Relaxed surfaces of SiCuLiAs3K3 (P21/m)

Miller indices refer to the conventional cell with roughly a = 7.2 Å, b = 10.1 Å, c = 7.2 Å, beta = 120.0°. A slab's termination, or an adsorbate's site, needn't be the most stable one. Unless it was free, the lattice is the bulk crystal's, which may come from another functional.

A (001) slab (12 As, 4 Cu, 12 K, 4 Li and 4 Si atoms), relaxed in r2SCAN+rVV10:
36
Lattice="7.2196 0 0 0 10.0483 0 0 0 26.1341" pbc="T T F"
K 3.801 5.156 7.666
K 3.801 9.917 7.666
As 5.763 2.512 7.869
As 1.362 7.536 7.891
Li 0.996 2.512 8.035
Cu 6.377 7.536 8.495
Si 4.838 2.512 9.919
Si 2.367 7.536 9.938
K 0.066 0.083 9.964
As 2.523 2.512 9.988
K 0.066 4.942 9.964
As 4.663 7.536 9.979
As 6.007 2.512 11.923
Cu 1.189 2.512 11.999
As 1.321 7.536 11.99
Li 6.044 7.536 12.037
K 3.573 0.018 12.1
K 3.573 5.006 12.1
K 0.036 5.042 14.034
K 0.036 10.03 14.034
As 2.288 2.512 14.144
Li 4.785 2.512 14.097
Cu 2.42 7.536 14.135
As 4.822 7.536 14.211
As 1.086 7.536 16.146
Si 1.242 2.512 16.196
As 6.166 2.512 16.155
K 3.543 5.107 16.17
Si 5.99 7.536 16.215
K 3.543 9.966 16.17
Cu 4.452 2.512 17.639
Li 2.613 7.536 18.099
As 2.247 2.512 18.243
As 5.065 7.536 18.266
K 7.027 0.132 18.468
K 7.027 4.893 18.468
